Relaxed surfaces of Li2HfCl6 (P-31m)

Miller indices refer to the conventional cell with roughly a = 6.2 Å, c = 5.6 Å. A slab's termination, or an adsorbate's site, needn't be the most stable one. Unless it was free, the lattice is the bulk crystal's, which may come from another functional.

A (20-21) slab (30 Cl, 5 Hf and 10 Li atoms), relaxed in r2SCAN+rVV10 with the first 21 atoms held:
45
Lattice="6.1648 0 0 3.0824 12.491 0 0 0 28.9964" pbc="T T F"
Cl 2.076 3.337 11.843
Hf 3.082 7.927 12.085
Cl 1.006 0.026 12.327
Li 6.165 4.614 12.487
Cl 5.095 9.187 12.681
Cl 4.089 5.922 13.065
Cl 5.158 2.546 13.518
Cl 7.234 11.772 13.903
Li 3.082 3.854 14.096
Cl 8.241 8.442 14.256
Hf 6.165 0.541 14.498
Cl 7.171 5.13 14.74
Li 6.165 9.719 14.9
Cl 2.013 1.801 15.094
Cl 4.089 11.027 15.478
Cl 5.158 7.65 15.931
Cl 4.152 4.385 16.316
Li 3.082 8.958 16.509
Cl 5.158 1.056 16.67
Hf 6.165 5.645 16.912
Cl 7.171 10.235 17.153
Cl 4.069 2.421 7.425
Cl 1.948 4.838 8.655
Cl 1.084 1.426 8.996
Hf 2.978 2.8 9.436
Li 6.105 6.008 9.538
Cl 4.121 7.407 9.929
Cl 5.072 3.982 10.324
Cl 4.041 0.783 10.524
Cl 8.229 9.86 11.021
Li 6.15 1.83 11.056
Cl 7.217 6.64 11.536
Li 6.337 11.246 11.696
Li 2.91 2.327 17.301
Cl 2.03 6.932 17.461
Li 3.097 11.743 17.94
Cl 1.018 3.712 17.976
Cl 2.124 0.298 18.472
Cl 4.175 9.59 18.673
Cl 5.126 6.165 19.067
Li 3.142 7.564 19.458
Hf 6.269 10.773 19.561
Cl 8.164 12.147 20
Cl 7.299 8.735 20.341
Cl 5.178 11.151 21.571

A (0001) slab (24 Cl, 4 Hf and 8 Li atoms), relaxed in r2SCAN+rVV10 with the first 10 atoms held:
36
Lattice="6.1648 0 0 -3.0824 5.3389 0 0 0 37.5851" pbc="T T F"
Hf 0 0 15.969
Cl 2.013 0 17.363
Cl -1.006 1.743 17.363
Cl 2.076 3.596 17.363
Li 3.082 1.78 18.793
Li 0 3.559 18.793
Cl 4.152 0 20.222
Cl 1.006 1.743 20.222
Cl -2.076 3.596 20.222
Hf 0 0 21.616
Cl 4.168 0.004 8.789
Cl 1.002 1.727 8.789
Cl 4.077 3.608 8.789
Li 3.082 1.78 10.012
Hf 0 0 10.071
Cl 2.012 0.06 11.637
Cl 5.107 1.713 11.637
Cl 2.128 3.566 11.637
Li 0 3.559 12.984
Li 3.082 1.78 13.243
Cl 0.983 1.75 14.557
Cl -2.058 3.612 14.557
Cl 1.075 5.315 14.557
Cl 2.007 0.023 23.028
Cl 5.141 1.727 23.028
Cl 2.099 3.589 23.028
Li 0 3.559 24.342
Li 3.082 1.78 24.601
Cl 0.954 1.773 25.948
Cl -2.024 3.626 25.948
Cl 1.07 5.279 25.948
Hf 0 0 27.514
Li 0 3.559 27.573
Cl -0.995 1.731 28.796
Cl 2.08 3.612 28.796
Cl -1.086 5.335 28.796
